Relaxed surfaces of BiZr9Te17 (P3m1)

Miller indices refer to the conventional cell with roughly a = 12.0 Å, c = 6.9 Å. A slab's termination, or an adsorbate's site, needn't be the most stable one. Unless it was free, the lattice is the bulk crystal's, which may come from another functional.

A (0001) slab (2 Bi, 34 Te and 18 Zr atoms), relaxed in r2SCAN with the first 27 atoms held:
54
Lattice="12.0378 0 0 -6.0189 10.4251 0 0 0 25.5998" pbc="T T F"
Bi 0 0 6.231
Te 3.999 0.012 6.392
Te 8.039 0.012 6.392
Te 2.01 3.457 6.392
Te 6.019 3.475 6.412
Te 10.028 3.457 6.392
Te 0 6.95 6.396
Te 4.03 6.955 6.392
Te 8.008 6.955 6.392
Zr 0 2.299 8.174
Zr 4.011 2.316 8.177
Zr 8.027 2.316 8.177
Zr -2.011 5.789 8.157
Zr 2.011 5.789 8.157
Zr 6.019 5.794 8.177
Zr -4.028 9.276 8.174
Zr 0 9.272 8.157
Zr 4.028 9.276 8.174
Te 2.002 1.156 9.943
Te 6.019 1.153 9.936
Te 10.035 1.156 9.943
Te 0 4.633 9.921
Te 4.008 4.636 9.936
Te 8.03 4.636 9.936
Te -2.006 8.108 9.921
Te 2.006 8.108 9.921
Te 6.019 8.113 9.943
Bi 0 0 13.216
Te 3.997 0.008 13.374
Te 8.041 0.008 13.374
Te 2.005 3.458 13.374
Te 6.019 3.475 13.382
Te 10.033 3.458 13.374
Te 0 6.95 13.37
Te 4.027 6.959 13.374
Te 8.011 6.959 13.374
Zr 4.012 2.316 15.142
Zr 8.026 2.316 15.142
Zr -2.01 5.79 15.131
Zr 2.01 5.79 15.131
Zr 6.019 5.793 15.142
Zr 0 9.271 15.131
Zr 0 2.295 15.156
Zr -4.031 9.277 15.156
Zr 4.031 9.277 15.156
Te 2.017 1.164 16.925
Te 6.019 1.152 16.906
Te 10.021 1.164 16.925
Te 0 4.637 16.899
Te 4.007 4.637 16.906
Te 8.031 4.637 16.906
Te -2.003 8.106 16.899
Te 2.003 8.106 16.899
Te 6.019 8.096 16.925

A (0001) slab with H added as an adsorbate (2 Bi, 1 H, 34 Te and 18 Zr atoms), relaxed in r2SCAN with the first 27 atoms held:
55
Lattice="12.0378 0 0 -6.0189 10.4251 0 0 0 25.5998" pbc="T T F"
Te 2.013 1.162 6.243
Te 10.025 1.162 6.243
Te 6.019 8.101 6.243
Te 6.019 1.15 6.252
Te 0 4.635 6.263
Te 4.006 4.637 6.252
Te 8.032 4.637 6.252
Te -2.005 8.107 6.263
Te 2.005 8.107 6.263
Zr 0 2.299 8.015
Zr 4.012 2.316 8.015
Zr 8.026 2.316 8.015
Zr -2.008 5.791 8.032
Zr 2.008 5.791 8.032
Zr 6.019 5.792 8.015
Zr -4.028 9.275 8.015
Zr 0 9.269 8.032
Zr 4.028 9.275 8.015
Te 4.005 0.013 9.791
Te 8.033 0.013 9.791
Te 2.014 3.462 9.791
Te 6.019 3.475 9.776
Te 10.024 3.462 9.791
Te 0 6.95 9.795
Te 4.027 6.95 9.791
Te 8.011 6.95 9.791
Bi 0 0 9.943
Te 5.986 1.155 13.232
Te 10.007 1.173 13.193
Te 4.002 4.64 13.235
Te -0.018 4.682 13.216
Te 8.011 4.664 13.232
Te 1.955 8.1 13.216
Te 1.98 1.117 13.278
Te -2.062 8.141 13.301
Te 6.041 8.152 13.278
Zr -0.013 2.398 14.915
Zr 3.936 9.237 14.915
Zr 4.013 2.328 15.007
Zr 8.032 2.313 14.955
Zr -2.037 5.835 15.019
Zr 2.005 5.793 15.005
Zr 6.009 5.786 15.007
Zr -0.053 9.272 15.019
Zr -4.115 9.326 15.126
Te 4.064 0.045 16.81
Te 8.056 0.022 16.761
Te 10.028 3.437 16.761
Te 1.977 3.478 16.763
Te 6.015 3.478 16.759
Te 8.012 6.883 16.81
Te -0.015 6.959 16.774
Te 3.996 6.974 16.763
H -4.684 9.655 17.002
Bi 11.722 0.183 17.095

A (0001) slab with H added as an adsorbate (2 Bi, 1 H, 34 Te and 18 Zr atoms), relaxed in r2SCAN with the first 27 atoms held:
55
Lattice="12.0378 0 0 -6.0189 10.4251 0 0 0 25.5998" pbc="T T F"
Te 2.013 1.162 6.243
Te 10.025 1.162 6.243
Te 6.019 8.101 6.243
Te 6.019 1.15 6.252
Te 0 4.635 6.263
Te 4.006 4.637 6.252
Te 8.032 4.637 6.252
Te -2.005 8.107 6.263
Te 2.005 8.107 6.263
Zr 0 2.299 8.015
Zr 4.012 2.316 8.015
Zr 8.026 2.316 8.015
Zr -2.008 5.791 8.032
Zr 2.008 5.791 8.032
Zr 6.019 5.792 8.015
Zr -4.028 9.275 8.015
Zr 0 9.269 8.032
Zr 4.028 9.275 8.015
Te 4.005 0.013 9.791
Te 8.033 0.013 9.791
Te 2.014 3.462 9.791
Te 6.019 3.475 9.776
Te 10.024 3.462 9.791
Te 0 6.95 9.795
Te 4.027 6.95 9.791
Te 8.011 6.95 9.791
Bi 0 0 9.943
Te 2.006 1.158 13.207
Te 6.019 1.157 13.235
Te 10.045 1.191 13.21
Te 4.011 4.634 13.235
Te 8.037 4.64 13.234
Te 1.957 8.08 13.177
Te 6.054 8.104 13.21
Te -0.002 4.613 13.271
Te -2.025 8.117 13.271
Zr 3.946 9.228 14.841
Zr 0.023 2.254 15.027
Zr 4.045 2.335 14.99
Zr 8.049 2.329 14.991
Zr -1.998 5.796 15.015
Zr 2.004 5.77 15.004
Zr 6.041 5.806 14.991
Zr -4.056 9.318 15.027
Zr -0.02 9.275 15.004
H 1.188 0.686 15.94
Te 4.029 7.012 16.74
Te 2.068 10.409 16.74
Te 4.042 0.011 16.778
Te 10.029 3.446 16.779
Te 2.03 3.494 16.778
Te 6.025 3.479 16.761
Te -0.002 6.949 16.772
Te 7.999 6.962 16.779
Bi 5.823 10.312 17.055

A (0001) slab with H added as an adsorbate (2 Bi, 1 H, 34 Te and 18 Zr atoms), relaxed in r2SCAN with the first 27 atoms held:
55
Lattice="12.0378 0 0 -6.0189 10.4251 0 0 0 25.5998" pbc="T T F"
Bi 0 0 6.231
Te 3.999 0.012 6.392
Te 8.039 0.012 6.392
Te 2.01 3.457 6.392
Te 6.019 3.475 6.412
Te 10.028 3.457 6.392
Te 0 6.95 6.396
Te 4.03 6.955 6.392
Te 8.008 6.955 6.392
Zr 0 2.299 8.174
Zr 4.011 2.316 8.177
Zr 8.027 2.316 8.177
Zr -2.011 5.789 8.157
Zr 2.011 5.789 8.157
Zr 6.019 5.794 8.177
Zr -4.028 9.276 8.174
Zr 0 9.272 8.157
Zr 4.028 9.276 8.174
Te 2.002 1.156 9.943
Te 6.019 1.153 9.936
Te 10.035 1.156 9.943
Te 0 4.633 9.921
Te 4.008 4.636 9.936
Te 8.03 4.636 9.936
Te -2.006 8.108 9.921
Te 2.006 8.108 9.921
Te 6.019 8.113 9.943
Bi 5.874 10.341 13.114
Te 4.056 0.022 13.407
Te -1.986 3.463 13.406
Te 2.047 3.502 13.407
Te 6.043 3.489 13.415
Te -4.013 6.974 13.406
Te 0.018 6.961 13.412
Te 4.043 7.01 13.438
Te 2.074 10.421 13.438
H 1.186 0.685 14.311
Zr 0.042 2.271 15.155
Zr 4.063 2.346 15.189
Zr 8.062 2.338 15.179
Zr -1.982 5.806 15.167
Zr 2.023 5.78 15.175
Zr 6.056 5.813 15.179
Zr -4.031 9.325 15.155
Zr -0.002 9.287 15.175
Zr 3.965 9.239 15.316
Te 0.016 4.624 16.918
Te 8.054 4.65 16.947
Te -2.007 8.127 16.918
Te 2.04 1.178 16.986
Te 6.041 1.169 16.95
Te 10.062 1.198 16.962
Te 4.033 4.648 16.95
Te 1.975 8.091 17
Te 6.069 8.114 16.962

A (0001) slab with H added as an adsorbate (2 Bi, 1 H, 34 Te and 18 Zr atoms), relaxed in r2SCAN with the first 27 atoms held:
55
Lattice="12.0378 0 0 -6.0189 10.4251 0 0 0 25.5998" pbc="T T F"
Te 2.013 1.162 6.243
Te 10.025 1.162 6.243
Te 6.019 8.101 6.243
Te 6.019 1.15 6.252
Te 0 4.635 6.263
Te 4.006 4.637 6.252
Te 8.032 4.637 6.252
Te -2.005 8.107 6.263
Te 2.005 8.107 6.263
Zr 0 2.299 8.015
Zr 4.012 2.316 8.015
Zr 8.026 2.316 8.015
Zr -2.008 5.791 8.032
Zr 2.008 5.791 8.032
Zr 6.019 5.792 8.015
Zr -4.028 9.275 8.015
Zr 0 9.269 8.032
Zr 4.028 9.275 8.015
Te 4.005 0.013 9.791
Te 8.033 0.013 9.791
Te 2.014 3.462 9.791
Te 6.019 3.475 9.776
Te 10.024 3.462 9.791
Te 0 6.95 9.795
Te 4.027 6.95 9.791
Te 8.011 6.95 9.791
Bi 0 0 9.943
Te 6.019 1.154 13.23
Te 4.008 4.636 13.23
Te 8.029 4.636 13.23
Te 0 4.69 13.219
Te -1.957 8.08 13.219
Te 1.957 8.08 13.219
Te 1.987 1.147 13.25
Te 10.051 1.147 13.25
Te 6.019 8.13 13.25
Zr 0 2.42 14.941
Zr -3.923 9.215 14.941
Zr 3.923 9.215 14.941
Zr 4.023 2.323 14.987
Zr 8.015 2.323 14.987
Zr -2.01 5.789 15.021
Zr 2.01 5.789 15.021
Zr 6.019 5.78 14.987
Zr 0 9.272 15.021
Bi 0 0 16.719
Te 4.007 0.012 16.769
Te 8.03 0.012 16.769
Te 2.014 3.464 16.769
Te 6.019 3.475 16.768
Te 10.024 3.464 16.769
Te 4.026 6.948 16.769
Te 8.012 6.948 16.769
Te 0 6.95 16.781
H 0 0 18.479

A (0001) slab with N added as an adsorbate (2 Bi, 1 N, 34 Te and 18 Zr atoms), relaxed in r2SCAN with the first 27 atoms held:
55
Lattice="12.0378 0 0 -6.0189 10.4251 0 0 0 25.5998" pbc="T T F"
Te 2.013 1.162 6.243
Te 10.025 1.162 6.243
Te 6.019 8.101 6.243
Te 6.019 1.15 6.252
Te 0 4.635 6.263
Te 4.006 4.637 6.252
Te 8.032 4.637 6.252
Te -2.005 8.107 6.263
Te 2.005 8.107 6.263
Zr 0 2.299 8.015
Zr 4.012 2.316 8.015
Zr 8.026 2.316 8.015
Zr -2.008 5.791 8.032
Zr 2.008 5.791 8.032
Zr 6.019 5.792 8.015
Zr -4.028 9.275 8.015
Zr 0 9.269 8.032
Zr 4.028 9.275 8.015
Te 4.005 0.013 9.791
Te 8.033 0.013 9.791
Te 2.014 3.462 9.791
Te 6.019 3.475 9.776
Te 10.024 3.462 9.791
Te 0 6.95 9.795
Te 4.027 6.95 9.791
Te 8.011 6.95 9.791
Bi 0 0 9.943
Te 9.951 1.243 13.099
Te 2.056 1.12 13.212
Te -0.023 4.56 13.191
Te 8.041 4.644 13.238
Te 6.017 8.062 13.23
Te 5.998 1.163 13.258
Te 4.031 4.672 13.334
Te 2.054 8.125 13.292
Te -2.109 8.167 13.317
Zr 1.823 5.711 14.872
Zr -0.028 2.06 14.978
Zr 3.984 2.292 15.028
Zr 8.026 2.308 15.028
Zr -2.042 5.829 14.963
Zr 6.09 5.794 15.025
Zr -0.02 9.244 14.975
Zr 4.172 9.486 14.97
Zr -4.292 9.388 15.201
N 11.943 0.062 15.657
Te -1.945 3.399 16.727
Te 1.937 3.473 16.734
Te 0.041 6.936 16.749
Te 2.02 10.422 16.743
Te 6.005 3.471 16.78
Te -3.913 6.845 16.817
Te -2.062 10.415 16.806
Te 4.34 7.244 16.97
Bi 5.904 9.673 17.744
